Relaxed structures: amorphous As12Te60Se28

A learned potential made each cell by melting and quenching, and DFT then relaxed it at 0 K.

A cell of the glass, with its volume free (12 As, 28 Se and 60 Te atoms), relaxed in r2SCAN+rVV10:
100
Lattice="15.0165 0 0 0 15.0165 0 0 0 15.0165" pbc="T T T"
Te 6.451 3.304 0.229
Te 8.88 11.512 0.201
Te 6.815 13.383 0.236
As 10.679 14.249 0.345
Te 14.142 0.912 0.383
Te 12.932 10.92 0.382
Te 1.968 14.134 0.38
Te 14.522 3.848 0.482
Te 4.322 0.961 0.557
Se 11.583 1.493 0.611
Te 11.695 7.942 0.649
Se 9.169 7.635 1.137
Te 8.442 0.457 1.246
Te 4.977 9.237 1.484
Te 2.546 10.462 1.915
Te 1.247 7.013 2.182
As 11.554 12.932 2.389
Se 7.292 3.881 2.592
As 6.413 6.219 2.698
Se 9.602 11.563 2.719
Te 10.774 4.25 2.763
Te 2.659 4.627 2.772
Te 13.596 4.857 2.873
Te 1.495 1.261 3.331
Te 4.265 1.567 3.341
Te 13.934 9.352 3.431
Se 0.003 12.682 3.409
Se 12.294 7.448 3.488
Se 5.616 12.787 3.534
As 2.213 13.732 3.614
Te 6.358 10.26 3.759
Te 13.454 1.087 4.309
Te 4.506 5.852 4.429
Se 7.747 7.167 4.411
Te 10.994 14.614 4.467
Te 8.478 0.814 4.565
Te 9.562 5.045 5.133
Se 2.169 9.477 5.164
Se 0.468 6.519 5.798
Te 14.185 12.256 5.796
Te 10.775 11.337 5.883
Te 5.158 13.473 5.939
As 15.001 8.839 6.014
Se 2.557 13.78 6.021
Te 7.972 11.707 6.103
Se 11.092 3.054 6.253
Te 13.208 5.258 6.346
Te 10.988 8.599 6.335
Te 2.722 2.172 6.719
Te 14.231 14.911 6.677
Se 8.435 0.644 7.13
As 3.212 10.142 7.259
Se 4.225 8.016 7.822
Se 14.414 3.622 7.898
Te 2.704 4.742 7.946
As 6.811 10.472 8.142
As 9.842 2.367 8.164
Se 7.556 8.197 8.226
Se 8.384 4.248 8.465
Se 1.133 9.773 8.466
Se 12.571 11.505 8.725
Se 5.056 4.688 8.848
Se 3.666 1.064 8.857
Te 10.062 8.305 8.899
Te 1.146 13.293 9.045
As 1.399 0.877 9.631
As 12.909 4.452 9.631
Te 13.266 8.892 9.699
Se 12.275 14.921 9.721
Te 8.335 11.866 9.774
Te 4.609 8.843 10.202
Se 14.177 6.362 10.532
Te 7.535 0.511 10.667
As 12.39 12.716 10.704
Se 1.983 4.051 10.906
Te 1.889 8.971 10.945
As 4.374 3.688 11.017
Te 9.179 4.345 10.952
Te 4.426 12.374 10.955
Se 13.658 3.123 11.478
Te 14.992 12.606 11.492
Se 7.185 2.837 11.727
Te 11.458 1.021 11.897
Te 4.592 14.967 11.859
Te 8.037 10.299 11.972
Te 1.683 0.277 12.27
Se 5.084 5.687 12.311
Te 9.319 14.288 12.393
Te 12.303 5.445 12.506
Te 13.454 9.745 12.523
Te 11.09 8.174 12.82
Te 5.44 10.959 13.097
Te 2.413 2.908 13.29
Se 2.858 8.597 13.611
Te 8.533 6.461 13.97
Te 10.06 4.148 14.084
Te 13.326 13.376 14.13
Te 1.164 6.837 14.394
Te 2.269 11.437 14.377
Te 4.291 5.199 14.677

A cell of the glass, with its volume free (12 As, 28 Se and 60 Te atoms), relaxed in r2SCAN+rVV10:
100
Lattice="14.9483 0 0 0 14.9483 0 0 0 14.9483" pbc="T T T"
As 13.498 2.262 0.321
Te 1.931 12.978 0.333
Te 8.5 14.767 0.293
Te 5.618 0.642 0.381
Te 2.74 4.097 0.536
Te 2.632 0.951 0.848
Se 11.143 2.605 0.75
Te 14.241 6.035 0.773
Se 14.023 0.307 1.662
Te 6.418 2.939 1.741
Te 4.598 11.756 1.736
Se 11.159 12.462 1.725
Se 14.473 3.701 2.003
Te 10.618 6.836 2.021
As 10.669 10.214 2.034
Te 7.782 10.377 2.232
Te 1.459 7.261 2.313
Te 6.634 7.716 2.375
Te 8.445 13.438 2.843
As 3.158 5.324 2.857
Se 13.007 7.093 2.863
Te 0.274 10.844 3.042
Te 10.156 4.437 3.281
Se 5.923 13.729 3.502
Te 2.518 0.177 3.618
Te 11.766 0.577 4.019
Se 11.509 9.863 4.341
Se 14.132 12.661 4.371
Se 1.924 4.081 4.503
Te 14.135 1.966 4.68
Te 2.046 9.448 4.744
As 11.755 12.164 4.955
Te 3.809 2.168 5.056
Te 7.98 2.256 5.116
Se 6.017 5.184 5.081
Se 3.86 11.215 5.097
Te 6.215 7.804 5.177
As 8.911 8.722 5.281
Se 9.333 5.389 5.512
Te 7.625 11.033 5.451
Te 6.211 0.223 5.78
Te 12.782 4.008 6.006
Te 10.184 1.008 6.251
Te 11.371 6.764 6.508
Te 2.364 12.925 6.461
Te 0.265 5.263 6.98
Te 5.334 4.345 7.416
Te 14.02 9.157 7.366
Se 9.579 8.38 7.525
Te 3.228 6.473 7.611
Te 12.155 11.694 7.567
Te 1.09 2.157 7.846
Te 14.889 14.564 7.854
Se 10.009 13.273 8.083
Te 1.795 9.066 8.173
Te 7.48 11.263 8.227
Se 5.557 9.496 8.328
Te 9.007 3.478 8.721
As 3.739 12.748 8.775
Te 7.458 1.017 8.901
As 13.637 2.737 8.928
Se 3.618 0.171 9.114
Se 14.194 5.1 9.342
Se 13.227 8.815 9.78
Te 7.419 5.601 9.886
Se 10.931 3.257 10.234
Se 1.909 12.045 10.211
As 0.85 14.224 10.374
As 10.193 13.16 10.461
Te 0.801 7.886 10.603
Se 4.838 3.054 10.668
Te 3.511 6.521 10.684
Te 4.729 9.895 10.755
As 12.282 0.278 10.889
Te 9.787 10.617 10.924
Se 14.07 1.961 11.197
Te 13.621 12.955 11.239
Te 7.876 14.405 11.152
As 4.49 0.75 11.387
Se 6.798 8.421 11.363
Te 2.57 3.922 11.639
Te 9.34 6.459 11.703
Se 2.489 1.055 12.585
Te 12.983 5.413 12.581
Te 12.129 8.109 12.871
Se 0.469 5.908 12.955
Se 11.424 0.313 13.146
Se 8.449 2.729 13.079
As 10.858 2.667 13.217
Te 0.947 10.437 13.268
Se 3.489 6.875 13.415
Te 10.627 11.273 13.493
Te 6.914 8.926 13.899
Te 4.041 9.327 13.892
Te 7.958 12.36 13.913
Te 8.648 5.083 14.031
Te 4.818 12.617 14.084
Te 14.2 13.55 14.636
Te 13.916 9.213 14.719
Te 5.369 4.754 14.837

A cell of the glass, with its volume free (12 As, 28 Se and 60 Te atoms), relaxed in r2SCAN+rVV10:
100
Lattice="15.0252 0 0 0 15.0252 0 0 0 15.0252" pbc="T T T"
Te 3.89 7.385 0.099
Se 1.669 11.899 0.091
Se 13.979 14.263 0.228
Se 9.924 11.366 0.457
Se 6.824 5.207 0.76
Te 13.269 8.351 0.925
As 0.389 3.617 1.013
Te 7.656 8.439 1.349
Se 10.375 0.134 1.376
Te 3.286 1.327 1.409
Te 7.465 11.254 1.419
Te 7.252 14.662 1.484
Se 10.368 5.541 1.613
Te 3.514 5.161 1.797
Se 4.48 10.284 1.803
Se 13.395 2.788 1.977
Te 4.564 14.007 2.058
Te 11.184 12.739 2.236
Te 14.363 0.469 2.43
Te 0.825 5.801 2.458
Se 9.417 3.806 2.877
As 7.127 4.671 3.114
Te 14.124 9.974 3.094
Se 6.332 2.428 3.193
Se 10.568 9.255 3.38
Se 2.479 1.838 3.745
Te 12.948 6.208 3.772
Se 7.084 8.001 3.778
Se 8.182 14.633 3.938
Te 3.173 10.69 3.972
Se 9.276 12.578 4.091
Te 1.989 8.24 4.594
As 12.511 8.638 4.709
Te 0.916 13.359 4.923
Te 3.757 6.126 5.076
As 8.954 8.839 5.121
Te 4.646 2.656 5.195
Te 12.176 14.446 5.201
Te 11.268 3.527 5.498
Se 6.328 11.281 5.544
Se 9.963 6.849 6.061
Te 14.635 0.563 6.211
Te 4.095 14.211 6.191
Te 14.901 5.045 6.276
Te 9.041 2.236 6.433
Te 14.84 11.284 6.374
Te 7.109 4.208 6.714
Te 12.118 12.158 6.698
As 4.319 11.652 6.874
Se 5.71 8.284 7.401
Te 8.097 11.591 7.369
Te 2.436 1.807 7.454
Te 13.133 3.015 7.55
Se 8.304 14.139 7.455
Te 4.017 6.209 7.867
Te 13.469 7.422 7.878
Te 5.949 14.966 8.151
Te 1.534 4.247 8.434
Te 9.513 7.706 8.439
Se 11.306 0.827 8.61
Se 11.591 9.182 8.765
As 6.066 3.633 9.137
As 5.364 12.109 9.106
Te 2.186 9.814 9.403
Te 12.8 14.006 9.475
Te 10.718 4.773 9.705
Te 5.122 9.345 9.653
Te 2.792 12.54 9.854
Se 7.739 2.235 10.099
Se 6.907 5.623 10.254
Te 13.965 6.244 10.306
Te 10.138 11.961 10.358
Te 3.603 0.742 10.525
Te 8.153 9.731 10.708
Se 8.662 13.954 10.88
Te 11.536 2.43 11.113
Te 1.554 6.694 11.109
As 8.632 4.238 11.266
Te 14.034 0.575 11.57
Te 2.112 2.516 12.124
Se 0.115 13.266 12.166
Te 4.664 13.82 12.294
Se 11.945 9.513 12.44
Te 1.354 9.075 12.557
Te 4.741 6.202 12.657
Te 11.716 7.048 13.04
Te 4.469 9.834 12.958
Te 8.922 6.814 13.221
Te 4.4 3.562 13.337
Te 7.253 10.446 13.295
As 8.368 13.642 13.268
Se 6.557 0.23 13.462
Te 11.991 3.591 13.691
Te 14.558 4.621 13.68
Te 10.462 0.183 13.876
As 1.146 14.091 14.186
Te 13.042 10.715 14.482
As 9.031 4.696 14.797
Se 1.285 7.902 14.948
As 4.062 11.889 14.969

A cell of the glass, with its volume free (12 As, 28 Se and 60 Te atoms), relaxed in r2SCAN+rVV10:
100
Lattice="14.9592 0 0 0 14.9592 0 0 0 14.9592" pbc="T T T"
Te 3.792 2.462 0.039
Se 6.109 5.691 0.061
Te 8.665 8.205 0.074
Se 14.911 9.167 0.259
Te 8.83 4.434 0.581
Te 5.759 9.941 0.587
Se 9.464 10.476 0.558
Te 12.447 9.855 0.693
Te 11.562 3.666 0.818
Te 0.13 12.484 1.347
Se 0.224 3.347 1.374
Te 3.652 5.584 1.883
Te 6.185 13.999 2.116
Te 4.278 11.428 2.507
Te 8.93 0.357 2.644
Se 2.51 0.629 2.653
As 0.166 1.277 2.656
Te 8.964 6.754 2.67
Te 10.336 12.938 2.666
Te 11.637 6.639 2.832
Te 2.39 9.285 2.802
Te 11.481 1.863 2.92
Te 6.008 2.382 2.918
Te 1.074 5.116 3.01
Te 12.094 9.707 3.497
Se 7.869 10.001 3.453
Se 5.338 4.86 3.661
Te 1.847 13.5 4.034
Te 13.102 12.329 4.32
Te 9.534 3.577 4.563
Te 14.859 8.446 4.83
Se 0.069 2.293 4.854
Te 9.251 11.785 5.018
Se 5.425 7.922 5.112
As 3.292 9.011 5.282
As 6.39 10.118 5.287
Se 5.234 14.409 5.255
As 5.814 1.748 5.471
Te 11.733 4.988 5.692
Se 1.982 7.064 5.735
Te 13.278 0.651 5.862
Se 3.263 3.65 5.943
Se 7.532 4.777 6.019
Te 0.043 11.281 6.194
Se 8.146 1.112 6.315
Te 2.647 14.531 6.536
Te 9.574 7.491 6.734
Te 11.144 13.215 6.908
Te 13.609 7.271 7.113
As 11.661 9.056 7.2
Te 8.099 9.812 7.378
As 4.62 4.95 7.504
Te 14.929 14.025 7.545
Te 6.951 13.979 7.614
Te 1.655 2.757 7.769
As 8.117 3.241 7.773
Te 12.387 3.254 7.871
Te 4.511 10.145 8.487
Se 5.911 3.256 8.746
Te 9.403 13.778 9.147
Te 2.596 4.986 9.236
Te 1.834 10.215 9.159
Se 11.556 8.913 9.621
Se 9.743 1.239 9.67
Te 11.755 5.266 9.716
Se 6.867 7.132 9.763
Te 5.598 12.205 9.992
As 11.764 11.272 10.144
Se 14.576 2.42 10.64
Se 12.669 14.305 10.664
Te 3.978 1.917 10.825
Se 1.599 13.704 10.8
Se 4.86 6.65 10.904
Se 13.975 10.952 11.001
Te 6.422 0.748 11.208
Te 1.527 8.1 11.234
Te 9.61 3.887 11.275
Te 8.593 9.788 11.362
Te 13.982 4.807 11.473
Te 8.665 6.513 11.593
As 12.691 1.435 11.842
As 3.978 8.813 11.784
As 14.424 13.179 11.91
Se 6.514 11.052 12.172
Se 10.64 11.024 12.317
Te 2.387 11.833 12.425
Se 12.93 7.549 12.64
Te 2.454 1.067 12.971
Te 7.515 2.588 13.151
Te 4.832 4.452 13.222
Se 1.352 6.191 13.531
Te 8.412 13.486 13.597
Te 9.723 0.942 13.901
Te 10.85 6.461 13.86
Te 13.798 0.806 14.213
Te 3.618 8.53 14.376
Se 6.137 14.206 14.502
As 14.323 6.903 14.592
Te 12.806 13.208 14.825
Te 2.328 13.301 14.783

A cell of the glass, with its volume free (12 As, 28 Se and 60 Te atoms), relaxed in r2SCAN+rVV10:
100
Lattice="15.0033 0 0 0 15.0033 0 0 0 15.0033" pbc="T T T"
Te 11.004 6.041 0.055
Te 12.595 1.651 0.19
As 1.907 1.883 0.386
Te 7.825 11.269 0.68
Te 5.328 3.456 0.942
Se 4.125 1.149 1.01
Se 7.41 6.2 1.228
Te 13.326 5.059 1.307
Te 8.531 0.927 1.417
Te 3.795 7.183 1.357
Te 11.593 8.55 1.476
Se 0.71 0.135 1.578
Te 4.995 11.634 1.724
As 13.95 7.559 1.977
Te 1.581 3.809 2.231
Te 12.969 12.533 2.353
Te 9.475 12.725 2.419
Se 8.99 4.997 2.477
Se 2.394 8.753 2.741
Te 6.598 8.119 2.821
Te 0.588 11.928 3.245
Te 12.02 0.804 3.547
Te 7.482 3.263 3.786
Te 1.454 0.074 4.136
Te 11.539 3.547 4.085
Te 4.908 14.106 4.124
Se 2.439 2.528 4.25
Se 1.417 7.252 4.313
Te 9.55 10.492 4.258
Te 6.49 11.81 4.67
Te 4.881 5.325 4.755
Se 14.292 10.594 5.077
Se 11.646 6.849 5.188
Se 4.743 9.984 5.16
Te 7.368 7.016 5.352
Te 13.859 0.125 5.519
Te 9.378 3.519 5.861
Se 3.135 6.902 5.898
Se 7.723 14.993 5.988
Te 10.332 12.553 6.105
Te 14.151 3.18 6.18
Te 9.843 8.302 6.368
As 5.324 0.059 6.568
Se 14.78 5.723 6.598
Te 5.227 3.462 6.782
Te 1.114 10.017 6.814
Te 2.102 0.264 7.265
As 12.73 6.696 7.346
As 5.38 8.95 7.268
Se 10.95 0.428 7.401
Te 12.312 11.252 7.492
Se 4.822 12.946 7.702
As 8.637 0.994 7.963
Te 7.529 10.316 7.956
Te 1.181 2.723 8.098
Te 8.156 6.089 8.267
Te 11.789 4.473 8.459
Te 0.932 12.22 8.525
Se 3.726 9.881 8.835
Se 13.966 14.979 9.241
Te 6.069 4.582 9.372
Se 8.019 14.145 9.408
Te 4.757 1.303 9.531
Te 1.653 6.334 9.459
As 11.608 14.491 9.597
As 3.799 13.785 9.747
Te 11.323 10.11 9.85
Te 7.658 8.354 9.907
As 13.649 2.192 10.164
Te 14.44 7.621 10.412
Te 3.772 7.828 10.444
Te 10.772 5.92 10.586
Se 11.395 1.459 11.011
Te 0.341 11.261 11.068
As 2.091 1.842 11.318
Se 5.342 12.862 11.366
Te 12.698 11.92 11.47
Te 8.289 0.507 11.554
Te 7.348 5.417 12.035
Te 5.628 1.831 12.089
Se 9.209 12.05 12.073
Te 13.07 5.94 12.176
Se 14.831 2.218 12.297
Se 2.287 14.727 12.625
Se 3.259 3.359 12.663
Te 3.291 9.943 12.889
Te 6.131 9.324 13.178
As 4.544 14.195 13.233
Te 5.283 6.64 13.319
Se 8.989 8.198 13.291
As 7.934 13.502 13.525
Te 10.991 3.319 13.664
Te 13.844 14.632 13.686
Te 10.185 10.321 13.843
Te 7.798 2.946 14.578
Se 9.797 14.6 14.609
Te 0.122 8.221 14.682
Te 3.131 12.065 14.701
Se 1.76 6.33 14.752
Se 13.004 12.38 14.823

A cell of the glass, with its volume free (12 As, 28 Se and 60 Te atoms), relaxed in r2SCAN+rVV10:
100
Lattice="14.9545 0 0 0 14.9545 0 0 0 14.9545" pbc="T T T"
Se 2.187 5.069 0.01
Te 8.408 10.047 0.375
Se 10.331 11.842 0.507
Se 13.66 4.075 0.664
Se 2.111 11.334 0.891
Te 9.729 7.026 0.98
As 14.846 10.32 1.038
As 0.92 3.282 1.191
Se 6.383 4.136 1.351
Te 4.616 13.763 1.461
Se 10.171 4.552 1.592
Te 3.655 7.967 2.227
Te 13.833 0.792 2.536
Te 0.069 6.733 2.544
Te 1.594 14.656 2.526
Te 13.548 11.929 2.696
Se 9.304 1.719 2.876
Te 4.574 3.064 2.896
Te 5.371 10.48 2.906
As 8.332 3.92 2.999
Te 12.148 8.246 3.009
Te 5.743 0.489 3.382
Te 9.861 10.008 3.492
Se 7.218 6.972 3.556
Te 1.479 8.894 3.729
Te 7.39 12.587 3.753
Se 13.484 9.995 4.407
Se 0.593 5.305 4.598
As 5.21 6.449 4.784
Te 3.723 11.025 5.025
Te 2.309 14.114 5.145
Te 13.391 0.828 5.197
Te 1.754 1.969 5.203
Te 13.18 4.363 5.199
Te 8.529 8.445 5.308
Te 8.752 1.231 5.478
Te 11.744 13.458 5.606
Te 10.088 3.755 5.85
Te 5.844 4.24 6.061
Te 11.936 6.645 6.12
As 6.879 11.498 6.129
As 5.22 8.268 6.547
Te 14.364 12.798 6.537
Te 6.349 13.949 6.791
Te 9.475 11.235 6.943
Se 3.241 7.155 7.388
Se 14.892 8.893 7.503
Se 2.076 2.776 7.611
Te 11.866 0.499 8.091
Se 6.962 7.45 8.053
Se 1.995 11.852 8.242
Te 13.304 10.843 8.35
Te 8.436 1.261 8.555
Se 0.628 5.63 8.643
Te 9.77 3.803 8.662
Te 5.884 5.177 8.766
Te 11.97 6.127 8.926
Te 5.769 2.024 9.034
Te 2.894 14.077 8.991
Se 13.1 2.62 9.243
Te 5.803 10.653 9.201
Te 0.504 1.591 9.295
As 2.86 8.434 9.395
Te 10.485 8.386 9.443
Te 9.041 12.197 9.521
Te 5.671 13.359 9.478
As 0.438 7.806 9.609
Te 11.604 13.305 9.879
As 0.482 11.156 10.102
Te 2 4.566 10.721
Se 12.135 9.394 11.079
Se 14.752 13.194 11.096
Te 7.556 5.748 11.286
Te 3.592 6.829 11.319
Se 8.527 3.451 11.691
Te 6.413 1.949 11.974
Se 2.531 11.186 12.061
Te 6.009 9.377 12.159
Te 12.091 2.135 12.288
Te 8.702 9.898 12.517
Se 9.098 14.01 12.481
Se 3.836 0.06 12.586
Se 11.804 4.671 12.581
Te 4.825 12.638 12.936
As 10.792 12.407 13.191
As 0.969 12.607 13.227
Te 3.819 3.951 13.306
Te 11.621 8.036 13.328
As 14.082 4.893 13.379
Se 14.015 7.32 13.796
Se 14.105 11.087 13.766
Se 7.919 6.16 14.085
Te 12.653 13.997 14.333
Te 7.323 13.696 14.378
Se 1.118 1.411 14.645
Te 5.945 7.741 14.57
Te 2.86 9.158 14.704
Te 11.21 1.315 14.822
Te 3.926 1.341 14.941
Te 7.043 1.546 14.885
